Relaxed structures from a DFT study of interstitial O at the coincidence interface of Si-terminated CoSi2(111) with bcc Ta(110)

They can include metastable forms and reference structures, such as a clean host or a free molecule. Learned potentials proposed many of the starting structures, and made any amorphous part.

A periodic cell (Co40OSi80Ta64), relaxed in r2SCAN with the first 46 atoms held:
185
Lattice="-7.5171 6.51 0 -11.2757 -6.51 0 -0.9638 0.3663 21.6601" pbc="T T T"
Co -14.222 -3.535 0.444
Co -8.584 -0.28 0.444
Si -12.315 -4.67 0.644
Si -6.677 -1.415 0.644
Si -8.768 -4.629 0.677
Si -3.13 -1.374 0.677
Si -12.531 1.862 0.696
Si -6.893 5.117 0.696
Si -10.67 -1.389 0.8
Si -14.338 -1.29 0.833
Si -5.032 1.866 0.8
Si -8.7 1.965 0.833
Ta -9.664 -2.753 18.799
Ta -4.026 0.502 18.799
Ta -12.078 1.443 18.819
Ta -6.44 4.698 18.819
Ta -12.563 -4.245 18.931
Ta -6.924 -0.99 18.931
Ta -17.401 0.978 18.903
Ta -14.606 2.638 18.903
Ta -11.763 4.233 18.903
Ta -8.968 5.893 18.903
Ta -15.198 -3.142 18.991
Ta -12.2 -1.425 18.959
Ta -14.822 -0.315 18.952
Ta -9.559 0.113 18.991
Ta -6.562 1.83 18.959
Ta -9.183 2.94 18.952
Si -11.538 -5.493 20.914
Si -13.61 -2.161 20.919
Si -5.9 -2.238 20.914
Si -7.972 1.094 20.919
Si -15.421 1.192 20.938
Si -9.783 4.447 20.938
Si -9.727 -1.806 21.067
Si -11.273 0.977 21.098
Si -4.089 1.449 21.067
Si -5.635 4.232 21.098
Co -11.519 -3.186 21.329
Co -5.881 0.069 21.329
Co -7.893 -3.146 21.434
Co -13.409 0.112 21.387
Co -2.255 0.109 21.434
Co -7.771 3.367 21.387
Co -17.198 -0.037 21.517
Co -11.56 3.218 21.517
Si -10.672 -3.488 2.185
Si -6.95 -3.498 2.173
Si -16.338 -0.252 2.219
Si -12.574 -0.23 2.232
Si -5.031 -0.241 2.179
Si -1.309 -0.243 2.167
Si -10.681 2.99 2.222
Si -6.935 3.026 2.231
Si -14.589 -3.439 2.566
Si -8.938 -0.176 2.571
Co -12.615 -4.522 2.857
Co -6.974 -1.268 2.872
Co -3.186 -1.329 2.939
Co -8.836 -4.576 2.953
Co -12.601 1.934 2.952
Co -6.97 5.194 2.963
Co -14.478 -1.257 3.091
Co -10.769 -1.346 3.059
Co -5.146 1.893 3.062
Co -8.816 1.991 3.122
Si -10.736 -5.651 3.717
Si -5.087 -2.407 3.696
Si -12.617 -2.386 3.835
Si -8.831 -2.421 3.77
Si -3.182 0.829 3.751
Si -14.475 0.898 3.807
Si -8.828 4.145 3.823
Si -5.129 4.138 3.837
Si -10.76 0.888 3.855
Si -6.974 0.857 3.908
Si -12.602 -4.544 5.21
Si -6.969 -1.332 5.223
Si -3.16 -1.343 5.245
Si -8.841 -4.573 5.281
Si -10.759 -1.289 5.348
Si -12.61 1.915 5.278
Si -5.108 1.952 5.343
Si -6.984 5.177 5.294
Si -14.516 -1.285 5.369
Si -8.838 1.947 5.408
Co -10.769 -5.675 6.013
Co -5.098 -2.439 5.972
Co -3.146 0.889 6.029
Co -12.652 -2.395 6.12
Co -8.821 -2.355 6.062
Co -14.474 0.883 6.12
Co -5.113 4.101 6.133
Co -10.743 0.876 6.167
Co -8.842 4.122 6.154
Co -6.96 0.795 6.258
Si -4.981 -0.278 6.528
Si -10.711 -3.484 6.643
Si -16.394 -0.205 6.809
Si -14.514 -3.472 6.904
Si -6.986 -3.467 6.861
Si -12.623 -0.228 6.924
Si -8.914 -0.227 6.942
Si -1.36 -0.227 6.888
Si -6.983 3.036 6.934
Si -10.759 3.065 6.895
Si -5.197 -2.394 8.247
Si -10.845 -5.747 8.315
Si -8.884 -2.336 8.336
Si -3.239 0.915 8.294
Si -12.739 -2.379 8.375
Si -14.483 0.899 8.383
Si -10.792 0.911 8.428
Si -5.123 4.113 8.4
Si -8.899 4.181 8.414
Si -7.269 0.954 8.476
Co -5.352 -0.138 8.646
Co -10.835 -3.563 8.825
Co -16.397 -0.161 9.093
Co -7.024 -3.426 9.321
Co -7 3.049 9.329
Co -10.85 3.217 9.282
Co -14.562 -3.46 9.378
Co -12.583 -0.256 9.35
Co -1.5 -0.246 9.41
Si -9.006 -4.462 9.539
Co -9.03 -0.174 9.461
Si -3.665 -1.052 9.688
Si -5.129 1.747 9.689
Si -10.786 -1.637 9.78
Si -14.609 -1.183 9.832
Si -6.902 -1.176 9.829
Si -12.613 1.937 9.829
Si -8.994 2.137 9.847
Si -12.529 -4.463 9.883
Si -6.909 5.235 9.853
Ta -10.928 -3.548 11.843
Ta -13.6 -2.351 11.839
Ta -8.311 -1.841 11.816
Ta -5.367 -0.147 11.785
Ta -2.811 1.394 11.784
Ta -13.166 3.512 11.782
Ta -16.303 -0.909 11.89
Ta -13.379 0.476 11.871
Ta -7.984 0.929 11.857
Ta -15.688 1.94 11.879
Ta -10.636 2.146 11.869
Ta -5.239 2.768 11.929
Ta -7.831 3.756 11.852
Ta -7.947 6.549 11.862
Ta -10.853 -0.619 12.005
Ta -10.401 4.952 11.964
O -17.48 0.986 12.092
Ta -12.549 -4.316 14.22
Ta -15.087 -3.056 14.237
Ta -9.656 -2.671 14.228
Ta -12.268 -1.491 14.241
Ta -6.841 -1.026 14.206
Ta -14.834 -0.237 14.244
Ta -4.072 0.598 14.222
Ta -17.439 0.994 14.202
Ta -6.637 1.807 14.239
Ta -14.561 2.639 14.241
Ta -11.82 4.222 14.236
Ta -9.42 0.165 14.277
Ta -12.014 1.36 14.251
Ta -9.231 2.99 14.263
Ta -6.423 4.639 14.252
Ta -9.026 5.856 14.289
Ta -11.107 -3.513 16.534
Ta -5.481 -0.231 16.533
Ta -13.191 3.432 16.545
Ta -13.683 -2.282 16.587
Ta -8.256 -1.859 16.556
Ta -16.262 -1.03 16.562
Ta -10.865 -0.664 16.576
Ta -18.851 0.173 16.557
Ta -13.451 0.557 16.556
Ta -8.044 0.979 16.603
Ta -2.635 1.396 16.557
Ta -16.013 1.81 16.554
Ta -10.615 2.194 16.571
Ta -5.226 2.622 16.564
Ta -7.819 3.812 16.568
Ta -10.396 5.048 16.553

A periodic cell (Co40OSi80Ta64), relaxed in r2SCAN with the first 46 atoms held:
185
Lattice="-7.5171 6.51 0 -11.2757 -6.51 0 -0.9638 0.3663 21.6601" pbc="T T T"
Co -14.222 -3.535 0.444
Co -8.584 -0.28 0.444
Si -12.315 -4.67 0.644
Si -6.677 -1.415 0.644
Si -8.768 -4.629 0.677
Si -3.13 -1.374 0.677
Si -12.531 1.862 0.696
Si -6.893 5.117 0.696
Si -10.67 -1.389 0.8
Si -14.338 -1.29 0.833
Si -5.032 1.866 0.8
Si -8.7 1.965 0.833
Ta -9.664 -2.753 18.799
Ta -4.026 0.502 18.799
Ta -12.078 1.443 18.819
Ta -6.44 4.698 18.819
Ta -12.563 -4.245 18.931
Ta -6.924 -0.99 18.931
Ta -17.401 0.978 18.903
Ta -14.606 2.638 18.903
Ta -11.763 4.233 18.903
Ta -8.968 5.893 18.903
Ta -15.198 -3.142 18.991
Ta -12.2 -1.425 18.959
Ta -14.822 -0.315 18.952
Ta -9.559 0.113 18.991
Ta -6.562 1.83 18.959
Ta -9.183 2.94 18.952
Si -11.538 -5.493 20.914
Si -13.61 -2.161 20.919
Si -5.9 -2.238 20.914
Si -7.972 1.094 20.919
Si -15.421 1.192 20.938
Si -9.783 4.447 20.938
Si -9.727 -1.806 21.067
Si -11.273 0.977 21.098
Si -4.089 1.449 21.067
Si -5.635 4.232 21.098
Co -11.519 -3.186 21.329
Co -5.881 0.069 21.329
Co -7.893 -3.146 21.434
Co -13.409 0.112 21.387
Co -2.255 0.109 21.434
Co -7.771 3.367 21.387
Co -17.198 -0.037 21.517
Co -11.56 3.218 21.517
Si -10.673 -3.482 2.18
Si -6.95 -3.488 2.168
Si -16.326 -0.254 2.223
Si -12.576 -0.222 2.23
Si -5.031 -0.228 2.183
Si -1.309 -0.235 2.169
Si -10.685 3.003 2.222
Si -6.933 3.034 2.228
Si -14.583 -3.422 2.57
Si -8.946 -0.17 2.569
Co -8.834 -4.569 2.938
Co -12.613 -4.509 2.864
Co -6.975 -1.255 2.863
Co -3.189 -1.315 2.947
Co -12.606 1.945 2.954
Co -6.968 5.197 2.96
Co -14.461 -1.255 3.118
Co -10.783 -1.342 3.067
Co -5.138 1.916 3.064
Co -8.818 2.003 3.11
Si -10.73 -5.65 3.71
Si -5.092 -2.393 3.706
Si -8.826 -2.411 3.751
Si -3.184 0.845 3.757
Si -14.474 0.907 3.803
Si -10.761 0.904 3.839
Si -8.83 4.156 3.826
Si -12.613 -2.379 3.897
Si -6.97 0.877 3.883
Si -5.126 4.157 3.858
Si -12.596 -4.552 5.21
Si -8.824 -4.572 5.245
Si -6.966 -1.295 5.211
Si -3.17 -1.32 5.254
Si -12.622 1.937 5.281
Si -5.103 1.996 5.347
Si -6.986 5.192 5.291
Si -14.487 -1.282 5.402
Si -10.751 -1.265 5.35
Si -8.833 1.983 5.391
Co -10.752 -5.673 5.999
Co -5.116 -2.417 5.995
Co -8.8 -2.341 6.03
Co -3.148 0.923 6.041
Co -14.499 0.897 6.121
Co -10.73 0.91 6.133
Co -12.605 -2.427 6.243
Co -6.95 0.841 6.218
Co -8.848 4.148 6.161
Co -5.11 4.154 6.17
Si -4.984 -0.243 6.53
Si -10.634 -3.504 6.559
Si -14.547 -3.451 6.93
Si -7.006 -3.455 6.868
Si -16.405 -0.161 6.891
Si -12.623 -0.178 6.878
Si -8.889 -0.192 6.901
Si -1.359 -0.198 6.888
Si -10.768 3.091 6.886
Si -6.987 3.07 6.944
Si -10.877 -5.623 8.285
Si -5.237 -2.411 8.282
Si -8.908 -2.303 8.292
Si -3.266 0.957 8.31
Si -14.577 0.982 8.382
Si -10.79 0.976 8.399
Si -7.226 0.994 8.436
Si -8.922 4.214 8.424
Si -5.168 4.217 8.438
Si -12.931 -2.25 8.472
Co -11.023 -3.367 8.688
Co -5.329 -0.169 8.657
Co -12.655 -0.106 9.188
Co -16.496 -0.002 9.265
Co -10.858 3.228 9.28
Co -14.682 -3.403 9.444
Co -7.156 -3.424 9.367
Co -1.483 -0.176 9.391
Co -8.966 -0.132 9.383
Co -7 3.078 9.353
Si -10.804 -1.396 9.565
Si -9.321 -4.258 9.728
Si -3.612 -1.045 9.669
Si -5.184 1.71 9.718
Si -6.909 -1.159 9.831
Si -12.661 1.984 9.835
Si -6.998 5.261 9.823
Si -12.578 -4.42 9.866
Si -14.603 -1.048 9.873
Si -9.003 2.15 9.851
Ta -11.046 -3.375 11.817
Ta -8.28 -1.955 11.789
Ta -5.338 -0.231 11.794
Ta -18.867 0.26 11.815
Ta -7.936 0.927 11.815
Ta -2.736 1.25 11.791
Ta -13.246 3.453 11.827
Ta -13.993 -2.551 11.898
Ta -16.349 -1.027 11.856
Ta -10.588 -0.469 11.856
Ta -13.365 0.438 11.888
Ta -15.936 1.715 11.943
Ta -10.662 2.249 11.874
Ta -7.848 3.827 11.861
Ta -5.316 2.648 11.985
Ta -10.347 4.989 11.958
O -12.291 -1.547 12.11
Ta -12.529 -4.342 14.215
Ta -9.658 -2.694 14.205
Ta -12.255 -1.489 14.214
Ta -6.848 -1.072 14.2
Ta -9.397 0.169 14.248
Ta -4.06 0.545 14.232
Ta -17.443 0.983 14.204
Ta -12.017 1.362 14.235
Ta -14.592 2.589 14.22
Ta -11.815 4.207 14.228
Ta -8.973 5.868 14.241
Ta -15.132 -3.122 14.32
Ta -14.879 -0.27 14.265
Ta -6.663 1.768 14.26
Ta -9.22 3.01 14.255
Ta -6.429 4.64 14.253
Ta -11.115 -3.494 16.528
Ta -8.265 -1.872 16.547
Ta -5.48 -0.263 16.537
Ta -18.836 0.177 16.537
Ta -16.02 1.79 16.532
Ta -13.21 3.413 16.539
Ta -13.687 -2.29 16.613
Ta -16.257 -1.052 16.581
Ta -10.849 -0.655 16.578
Ta -13.443 0.535 16.551
Ta -8.042 0.97 16.597
Ta -2.625 1.378 16.559
Ta -10.617 2.199 16.567
Ta -5.238 2.591 16.581
Ta -7.824 3.812 16.558
Ta -10.39 5.045 16.552

A periodic cell (Co40OSi80Ta64), relaxed in r2SCAN with the first 46 atoms held:
185
Lattice="-7.5171 6.51 0 -11.2757 -6.51 0 -0.9638 0.3663 21.6601" pbc="T T T"
Co -14.222 -3.535 0.444
Co -8.584 -0.28 0.444
Si -12.315 -4.67 0.644
Si -6.677 -1.415 0.644
Si -8.768 -4.629 0.677
Si -3.13 -1.374 0.677
Si -12.531 1.862 0.696
Si -6.893 5.117 0.696
Si -10.67 -1.389 0.8
Si -14.338 -1.29 0.833
Si -5.032 1.866 0.8
Si -8.7 1.965 0.833
Ta -9.664 -2.753 18.799
Ta -4.026 0.502 18.799
Ta -12.078 1.443 18.819
Ta -6.44 4.698 18.819
Ta -12.563 -4.245 18.931
Ta -6.924 -0.99 18.931
Ta -17.401 0.978 18.903
Ta -14.606 2.638 18.903
Ta -11.763 4.233 18.903
Ta -8.968 5.893 18.903
Ta -15.198 -3.142 18.991
Ta -12.2 -1.425 18.959
Ta -14.822 -0.315 18.952
Ta -9.559 0.113 18.991
Ta -6.562 1.83 18.959
Ta -9.183 2.94 18.952
Si -11.538 -5.493 20.914
Si -13.61 -2.161 20.919
Si -5.9 -2.238 20.914
Si -7.972 1.094 20.919
Si -15.421 1.192 20.938
Si -9.783 4.447 20.938
Si -9.727 -1.806 21.067
Si -11.273 0.977 21.098
Si -4.089 1.449 21.067
Si -5.635 4.232 21.098
Co -11.519 -3.186 21.329
Co -5.881 0.069 21.329
Co -7.893 -3.146 21.434
Co -13.409 0.112 21.387
Co -2.255 0.109 21.434
Co -7.771 3.367 21.387
Co -17.198 -0.037 21.517
Co -11.56 3.218 21.517
Si -10.668 -3.494 2.18
Si -6.948 -3.499 2.167
Si -16.324 -0.268 2.222
Si -12.573 -0.23 2.231
Si -5.032 -0.237 2.181
Si -1.311 -0.244 2.17
Si -10.69 2.993 2.222
Si -6.938 3.023 2.231
Si -14.58 -3.434 2.569
Si -8.949 -0.183 2.569
Co -8.827 -4.588 2.94
Co -12.611 -4.519 2.865
Co -6.976 -1.266 2.862
Co -3.193 -1.327 2.949
Co -12.607 1.935 2.959
Co -6.97 5.185 2.958
Co -10.781 -1.355 3.068
Co -14.457 -1.267 3.12
Co -5.137 1.905 3.059
Co -8.828 1.99 3.113
Si -10.728 -5.664 3.704
Si -8.823 -2.429 3.746
Si -5.093 -2.406 3.717
Si -3.186 0.833 3.756
Si -14.468 0.887 3.823
Si -8.835 4.143 3.824
Si -12.611 -2.394 3.901
Si -10.766 0.887 3.853
Si -6.973 0.866 3.867
Si -5.126 4.143 3.852
Si -12.598 -4.577 5.21
Si -8.812 -4.609 5.246
Si -6.964 -1.31 5.207
Si -3.182 -1.342 5.259
Si -12.625 1.917 5.287
Si -5.102 1.975 5.34
Si -6.989 5.163 5.286
Si -14.48 -1.304 5.407
Si -10.747 -1.292 5.352
Si -8.857 1.955 5.397
Co -10.752 -5.704 5.989
Co -8.787 -2.376 6.022
Co -5.122 -2.438 6.013
Co -3.155 0.899 6.039
Co -12.594 -2.452 6.247
Co -6.955 0.828 6.187
Co -14.484 0.868 6.155
Co -10.757 0.87 6.16
Co -8.857 4.123 6.156
Co -5.108 4.13 6.16
Si -10.624 -3.534 6.534
Si -4.997 -0.255 6.541
Si -14.546 -3.477 6.927
Si -6.998 -3.488 6.879
Si -16.405 -0.192 6.883
Si -12.631 -0.22 6.942
Si -8.884 -0.226 6.87
Si -1.365 -0.224 6.876
Si -10.772 3.059 6.895
Si -6.99 3.051 6.931
Si -10.877 -5.67 8.271
Si -5.247 -2.445 8.307
Si -8.877 -2.349 8.285
Si -3.269 0.925 8.307
Si -14.559 0.927 8.419
Si -10.806 0.895 8.43
Si -7.195 0.985 8.402
Si -8.927 4.19 8.42
Si -5.173 4.167 8.427
Si -12.905 -2.307 8.468
Co -10.992 -3.418 8.659
Co -5.326 -0.201 8.677
Co -16.495 -0.044 9.248
Co -12.672 -0.223 9.342
Co -8.933 -0.179 9.252
Co -6.997 3.057 9.35
Co -10.869 3.186 9.268
Co -14.667 -3.446 9.425
Co -1.484 -0.208 9.38
Co -7.141 -3.493 9.456
Si -10.765 -1.491 9.64
Si -9.29 -4.321 9.669
Si -3.6 -1.084 9.658
Si -5.191 1.682 9.742
Si -12.574 -4.444 9.833
Si -14.671 -1.15 9.849
Si -9.007 2.134 9.794
Si -6.991 5.242 9.822
Si -6.911 -1.201 9.859
Si -12.609 1.943 9.855
Ta -7.697 1.085 11.69
Ta -11.008 -3.449 11.759
Ta -8.393 -1.781 11.831
Ta -5.274 -0.246 11.783
Ta -18.894 0.254 11.82
Ta -13.601 0.583 11.836
Ta -2.7 1.322 11.808
Ta -13.236 3.491 11.81
Ta -13.691 -2.356 11.867
Ta -16.335 -0.989 11.881
Ta -11.223 -0.712 11.94
Ta -10.61 2.119 11.908
Ta -7.798 3.861 11.872
Ta -10.335 4.973 11.943
Ta -16.026 1.812 11.968
Ta -5.187 2.714 11.97
O -9.435 0.18 12.176
Ta -12.521 -4.317 14.208
Ta -9.71 -2.671 14.231
Ta -6.829 -1.04 14.189
Ta -9.424 0.18 14.23
Ta -4.033 0.568 14.224
Ta -17.459 0.993 14.23
Ta -12.077 1.371 14.24
Ta -6.611 1.8 14.238
Ta -14.624 2.654 14.223
Ta -11.801 4.205 14.196
Ta -8.973 5.877 14.236
Ta -15.084 -3.078 14.275
Ta -12.331 -1.484 14.29
Ta -14.89 -0.223 14.258
Ta -9.201 3.015 14.257
Ta -6.401 4.656 14.252
Ta -11.12 -3.499 16.546
Ta -8.27 -1.843 16.544
Ta -5.473 -0.247 16.531
Ta -18.846 0.177 16.545
Ta -16.026 1.817 16.543
Ta -13.201 3.428 16.529
Ta -10.392 5.043 16.54
Ta -13.697 -2.283 16.605
Ta -16.263 -1.036 16.571
Ta -10.873 -0.654 16.585
Ta -13.459 0.562 16.561
Ta -8.027 0.987 16.61
Ta -2.631 1.384 16.552
Ta -10.609 2.189 16.561
Ta -5.22 2.608 16.574
Ta -7.817 3.818 16.558

A periodic cell (Co40OSi80Ta64), relaxed in r2SCAN with the first 46 atoms held:
185
Lattice="-7.5171 6.51 0 -11.2757 -6.51 0 -0.9638 0.3663 21.6601" pbc="T T T"
Co -14.222 -3.535 0.444
Co -8.584 -0.28 0.444
Si -12.315 -4.67 0.644
Si -6.677 -1.415 0.644
Si -8.768 -4.629 0.677
Si -3.13 -1.374 0.677
Si -12.531 1.862 0.696
Si -6.893 5.117 0.696
Si -10.67 -1.389 0.8
Si -14.338 -1.29 0.833
Si -5.032 1.866 0.8
Si -8.7 1.965 0.833
Ta -9.664 -2.753 18.799
Ta -4.026 0.502 18.799
Ta -12.078 1.443 18.819
Ta -6.44 4.698 18.819
Ta -12.563 -4.245 18.931
Ta -6.924 -0.99 18.931
Ta -17.401 0.978 18.903
Ta -14.606 2.638 18.903
Ta -11.763 4.233 18.903
Ta -8.968 5.893 18.903
Ta -15.198 -3.142 18.991
Ta -12.2 -1.425 18.959
Ta -14.822 -0.315 18.952
Ta -9.559 0.113 18.991
Ta -6.562 1.83 18.959
Ta -9.183 2.94 18.952
Si -11.538 -5.493 20.914
Si -13.61 -2.161 20.919
Si -5.9 -2.238 20.914
Si -7.972 1.094 20.919
Si -15.421 1.192 20.938
Si -9.783 4.447 20.938
Si -9.727 -1.806 21.067
Si -11.273 0.977 21.098
Si -4.089 1.449 21.067
Si -5.635 4.232 21.098
Co -11.519 -3.186 21.329
Co -5.881 0.069 21.329
Co -7.893 -3.146 21.434
Co -13.409 0.112 21.387
Co -2.255 0.109 21.434
Co -7.771 3.367 21.387
Co -17.198 -0.037 21.517
Co -11.56 3.218 21.517
Si -10.671 -3.483 2.179
Si -6.947 -3.489 2.166
Si -16.326 -0.256 2.224
Si -12.579 -0.225 2.231
Si -5.037 -0.229 2.182
Si -1.313 -0.236 2.167
Si -10.69 2.998 2.223
Si -6.942 3.03 2.229
Si -14.594 -3.425 2.568
Si -8.955 -0.176 2.569
Co -8.826 -4.569 2.938
Co -12.619 -4.507 2.859
Co -6.98 -1.255 2.863
Co -3.193 -1.318 2.943
Co -12.608 1.941 2.958
Co -6.972 5.193 2.957
Co -14.466 -1.26 3.122
Co -10.789 -1.346 3.069
Co -5.152 1.913 3.066
Co -8.828 1.993 3.116
Si -10.729 -5.65 3.679
Si -5.096 -2.397 3.704
Si -3.191 0.843 3.74
Si -8.83 -2.413 3.756
Si -14.472 0.898 3.82
Si -8.836 4.15 3.815
Si -12.62 -2.381 3.903
Si -10.77 0.897 3.856
Si -6.982 0.872 3.899
Si -5.132 4.153 3.862
Si -12.599 -4.558 5.204
Si -8.804 -4.571 5.244
Si -6.972 -1.301 5.209
Si -3.182 -1.325 5.25
Si -12.631 1.93 5.289
Si -5.134 1.989 5.346
Si -6.993 5.177 5.29
Si -14.492 -1.285 5.405
Si -10.762 -1.269 5.352
Si -8.854 1.964 5.401
Co -10.733 -5.675 5.951
Co -5.126 -2.421 5.99
Co -8.804 -2.333 6.042
Co -3.171 0.927 6.012
Co -8.861 4.133 6.145
Co -14.493 0.885 6.15
Co -10.756 0.89 6.162
Co -5.121 4.141 6.179
Co -12.608 -2.431 6.258
Co -6.975 0.826 6.25
Si -10.633 -3.517 6.532
Si -4.995 -0.248 6.526
Si -1.357 -0.19 6.817
Si -7.013 -3.458 6.876
Si -14.553 -3.45 6.91
Si -16.408 -0.174 6.888
Si -12.634 -0.193 6.936
Si -8.919 -0.194 6.931
Si -10.784 3.082 6.886
Si -7.006 3.06 6.953
Si -10.843 -5.619 8.221
Si -5.256 -2.399 8.278
Si -8.92 -2.291 8.31
Si -3.295 0.989 8.278
Si -14.581 0.965 8.41
Si -10.824 0.953 8.433
Si -8.953 4.227 8.408
Si -5.182 4.193 8.448
Si -12.925 -2.278 8.476
Si -7.277 0.98 8.472
Co -11.004 -3.384 8.657
Co -5.359 -0.161 8.652
Co -1.457 -0.097 9.177
Co -12.654 -0.172 9.322
Co -16.506 -0.021 9.276
Co -10.895 3.22 9.261
Co -7.166 -3.426 9.372
Co -7.026 3.062 9.361
Co -14.691 -3.388 9.499
Co -9.039 -0.117 9.455
Si -3.572 -1.024 9.604
Si -9.306 -4.295 9.698
Si -10.822 -1.496 9.688
Si -5.196 1.721 9.694
Si -6.949 -1.162 9.839
Si -12.686 1.993 9.827
Si -7.024 5.237 9.767
Si -12.58 -4.397 9.851
Si -14.63 -1.073 9.855
Si -9.024 2.197 9.867
Ta -18.578 0.37 11.676
Ta -10.981 -3.387 11.779
Ta -13.618 -2.384 11.84
Ta -8.35 -1.889 11.818
Ta -5.375 -0.181 11.763
Ta -7.973 0.928 11.828
Ta -2.634 1.235 11.825
Ta -10.693 2.084 11.848
Ta -13.29 3.449 11.839
Ta -16.222 -1.112 11.865
Ta -13.434 0.488 11.881
Ta -15.926 1.748 11.944
Ta -7.851 3.86 11.901
Ta -10.637 4.769 11.924
Ta -10.872 -0.613 11.984
Ta -5.223 2.639 11.965
O -8.965 5.854 12.152
Ta -12.473 -4.307 14.192
Ta -15.056 -3.121 14.243
Ta -9.67 -2.681 14.228
Ta -12.279 -1.488 14.247
Ta -6.88 -1.05 14.205
Ta -4.062 0.552 14.226
Ta -17.412 0.977 14.215
Ta -6.646 1.793 14.217
Ta -14.608 2.605 14.248
Ta -6.372 4.628 14.241
Ta -8.954 5.868 14.21
Ta -14.847 -0.276 14.254
Ta -9.425 0.161 14.261
Ta -12.044 1.351 14.256
Ta -9.241 2.983 14.251
Ta -11.849 4.197 14.269
Ta -11.112 -3.505 16.534
Ta -5.478 -0.246 16.542
Ta -2.618 1.369 16.541
Ta -16.015 1.797 16.544
Ta -13.211 3.42 16.549
Ta -7.819 3.824 16.549
Ta -13.685 -2.297 16.591
Ta -8.267 -1.861 16.552
Ta -16.25 -1.057 16.569
Ta -10.863 -0.661 16.578
Ta -18.819 0.175 16.554
Ta -13.454 0.541 16.558
Ta -8.039 0.979 16.59
Ta -10.613 2.199 16.572
Ta -5.223 2.597 16.561
Ta -10.392 5.046 16.558
